Relaxed structures from a DFT study of a single Rh adatom at an A step (with a square microfacet), with Sn in every second site of its edge, of Rh(111)

They can include metastable forms and reference structures, such as a clean host or a free molecule. Learned potentials proposed many of the starting structures, and made any amorphous part.

A clean slab (Rh78Sn2, net moment 3.1 μB), relaxed in r2SCAN+rVV10 with the first 40 atoms held:
80
Lattice="10.7147 0 0 0 11.0444 0 0 0 24.2" pbc="T T F"
Rh 0 1.299 2
Rh 2.679 1.299 2
Rh 5.357 1.299 2
Rh 8.036 1.299 2
Rh 1.34 10.07 2.459
Rh 4.018 10.07 2.459
Rh 6.697 10.07 2.459
Rh 9.376 10.07 2.459
Rh 0 7.796 2.919
Rh 2.679 7.796 2.919
Rh 5.357 7.796 2.919
Rh 8.036 7.796 2.919
Rh 1.34 5.522 3.378
Rh 4.018 5.522 3.378
Rh 6.697 5.522 3.378
Rh 9.376 5.522 3.378
Rh 0 3.248 3.837
Rh 2.679 3.248 3.837
Rh 5.357 3.248 3.837
Rh 8.036 3.248 3.837
Rh 1.34 0.974 4.297
Rh 4.018 0.974 4.297
Rh 6.697 0.974 4.297
Rh 9.376 0.974 4.297
Rh 0 9.745 4.756
Rh 2.679 9.745 4.756
Rh 5.357 9.745 4.756
Rh 8.036 9.745 4.756
Rh 1.34 7.471 5.216
Rh 4.018 7.471 5.216
Rh 6.697 7.471 5.216
Rh 9.376 7.471 5.216
Rh 0 5.197 5.675
Rh 2.679 5.197 5.675
Rh 5.357 5.197 5.675
Rh 8.036 5.197 5.675
Rh 1.34 2.924 6.134
Rh 4.018 2.924 6.134
Rh 6.697 2.924 6.134
Rh 9.376 2.924 6.134
Rh 0.001 0.658 6.589
Rh 2.678 0.658 6.589
Rh 5.358 0.658 6.589
Rh 8.036 0.658 6.589
Rh 1.34 9.438 7.024
Rh 4.018 9.424 7.014
Rh 6.697 9.438 7.024
Rh 9.376 9.424 7.014
Rh 2.68 7.164 7.487
Rh 5.356 7.164 7.487
Rh 8.038 7.164 7.487
Rh 10.713 7.164 7.487
Rh 1.34 4.884 7.929
Rh 4.018 4.886 7.932
Rh 6.697 4.884 7.929
Rh 9.376 4.886 7.932
Rh 0.006 2.59 8.4
Rh 2.673 2.59 8.4
Rh 5.364 2.59 8.4
Rh 8.03 2.59 8.4
Rh 1.34 0.306 8.923
Rh 4.018 0.306 8.906
Rh 6.697 0.306 8.923
Rh 9.376 0.306 8.906
Rh 0.006 9.104 9.285
Rh 2.673 9.104 9.285
Rh 5.364 9.104 9.285
Rh 8.03 9.104 9.285
Rh 1.34 6.846 9.753
Rh 4.018 6.829 9.755
Rh 6.697 6.846 9.753
Rh 9.376 6.829 9.755
Rh 0.015 4.611 10.19
Rh 2.664 4.611 10.19
Rh 5.372 4.611 10.19
Rh 8.022 4.611 10.19
Rh 1.34 2.34 10.654
Rh 6.697 2.34 10.654
Sn 4.018 2.239 10.857
Sn 9.376 2.239 10.857

A clean slab (Rh78Sn2), relaxed in PBEsol with the first 40 atoms held:
80
Lattice="10.692 0 0 0 11.0211 0 0 0 24.1489" pbc="T T F"
Rh 0 1.297 1.996
Rh 2.673 1.297 1.996
Rh 5.346 1.297 1.996
Rh 8.019 1.297 1.996
Rh 1.337 10.049 2.454
Rh 4.01 10.049 2.454
Rh 6.683 10.049 2.454
Rh 9.356 10.049 2.454
Rh 0 7.78 2.913
Rh 2.673 7.78 2.913
Rh 5.346 7.78 2.913
Rh 8.019 7.78 2.913
Rh 1.337 5.511 3.371
Rh 4.01 5.511 3.371
Rh 6.683 5.511 3.371
Rh 9.356 5.511 3.371
Rh 0 3.241 3.829
Rh 2.673 3.241 3.829
Rh 5.346 3.241 3.829
Rh 8.019 3.241 3.829
Rh 1.337 0.972 4.288
Rh 4.01 0.972 4.288
Rh 6.683 0.972 4.288
Rh 9.356 0.972 4.288
Rh 0 9.725 4.746
Rh 2.673 9.725 4.746
Rh 5.346 9.725 4.746
Rh 8.019 9.725 4.746
Rh 1.337 7.455 5.205
Rh 4.01 7.455 5.205
Rh 6.683 7.455 5.205
Rh 9.356 7.455 5.205
Rh 0 5.186 5.663
Rh 2.673 5.186 5.663
Rh 5.346 5.186 5.663
Rh 8.019 5.186 5.663
Rh 1.337 2.917 6.122
Rh 4.01 2.917 6.122
Rh 6.683 2.917 6.122
Rh 9.356 2.917 6.122
Rh 0.002 0.657 6.57
Rh 2.672 0.657 6.57
Rh 5.348 0.657 6.57
Rh 8.018 0.657 6.57
Rh 1.337 9.419 7.001
Rh 4.01 9.408 6.993
Rh 6.683 9.419 7.001
Rh 9.356 9.408 6.993
Rh 2.675 7.151 7.464
Rh 5.345 7.151 7.464
Rh 8.021 7.151 7.464
Rh 10.691 7.151 7.464
Rh 1.337 4.873 7.907
Rh 4.01 4.874 7.913
Rh 6.683 4.873 7.907
Rh 9.356 4.874 7.913
Rh 0.006 2.585 8.381
Rh 2.667 2.585 8.381
Rh 5.352 2.585 8.381
Rh 8.013 2.585 8.381
Rh 1.337 0.308 8.905
Rh 4.01 0.301 8.877
Rh 6.683 0.308 8.905
Rh 9.356 0.301 8.877
Rh 0.007 9.081 9.254
Rh 2.667 9.081 9.254
Rh 5.353 9.081 9.254
Rh 8.012 9.081 9.254
Rh 1.337 6.836 9.717
Rh 4.01 6.815 9.722
Rh 6.683 6.836 9.717
Rh 9.356 6.815 9.722
Rh 0.015 4.61 10.159
Rh 2.658 4.61 10.159
Rh 5.361 4.61 10.159
Rh 8.004 4.61 10.159
Rh 1.337 2.348 10.623
Rh 6.683 2.348 10.623
Sn 4.01 2.239 10.835
Sn 9.356 2.239 10.835

A clean slab (Rh78Sn2), relaxed in RPBE with the first 40 atoms held:
80
Lattice="10.9002 0 0 0 11.2357 0 0 0 24.6191" pbc="T T F"
Rh 0 1.322 2.035
Rh 2.725 1.322 2.035
Rh 5.45 1.322 2.035
Rh 8.175 1.322 2.035
Rh 1.363 10.244 2.502
Rh 4.088 10.244 2.502
Rh 6.813 10.244 2.502
Rh 9.538 10.244 2.502
Rh 0 7.931 2.969
Rh 2.725 7.931 2.969
Rh 5.45 7.931 2.969
Rh 8.175 7.931 2.969
Rh 1.363 5.618 3.437
Rh 4.088 5.618 3.437
Rh 6.813 5.618 3.437
Rh 9.538 5.618 3.437
Rh 0 3.305 3.904
Rh 2.725 3.305 3.904
Rh 5.45 3.305 3.904
Rh 8.175 3.305 3.904
Rh 1.363 0.991 4.371
Rh 4.088 0.991 4.371
Rh 6.813 0.991 4.371
Rh 9.538 0.991 4.371
Rh 0 9.914 4.839
Rh 2.725 9.914 4.839
Rh 5.45 9.914 4.839
Rh 8.175 9.914 4.839
Rh 1.363 7.601 5.306
Rh 4.088 7.601 5.306
Rh 6.813 7.601 5.306
Rh 9.538 7.601 5.306
Rh 0 5.287 5.773
Rh 2.725 5.287 5.773
Rh 5.45 5.287 5.773
Rh 8.175 5.287 5.773
Rh 1.363 2.974 6.241
Rh 4.088 2.974 6.241
Rh 6.813 2.974 6.241
Rh 9.538 2.974 6.241
Rh 0.001 0.671 6.693
Rh 2.724 0.671 6.693
Rh 5.451 0.671 6.693
Rh 8.174 0.671 6.693
Rh 1.363 9.604 7.133
Rh 4.088 9.59 7.122
Rh 6.813 9.604 7.133
Rh 9.538 9.59 7.122
Rh 2.727 7.29 7.606
Rh 5.449 7.29 7.606
Rh 8.177 7.29 7.606
Rh 10.899 7.29 7.606
Rh 1.363 4.968 8.057
Rh 4.088 4.969 8.062
Rh 6.813 4.968 8.057
Rh 9.538 4.969 8.062
Rh 0.006 2.633 8.546
Rh 2.719 2.633 8.546
Rh 5.456 2.633 8.546
Rh 8.169 2.633 8.546
Rh 4.088 0.308 9.048
Rh 9.538 0.308 9.048
Rh 1.363 0.312 9.071
Rh 6.813 0.312 9.071
Rh 0.007 9.259 9.429
Rh 2.718 9.259 9.429
Rh 5.457 9.259 9.429
Rh 8.168 9.259 9.429
Rh 4.088 6.946 9.909
Rh 9.538 6.946 9.909
Rh 1.363 6.973 9.904
Rh 6.813 6.973 9.904
Rh 0.015 4.7 10.355
Rh 2.71 4.7 10.355
Rh 5.466 4.7 10.355
Rh 8.16 4.7 10.355
Rh 1.363 2.396 10.836
Rh 6.813 2.396 10.836
Sn 4.088 2.284 11.051
Sn 9.538 2.284 11.051
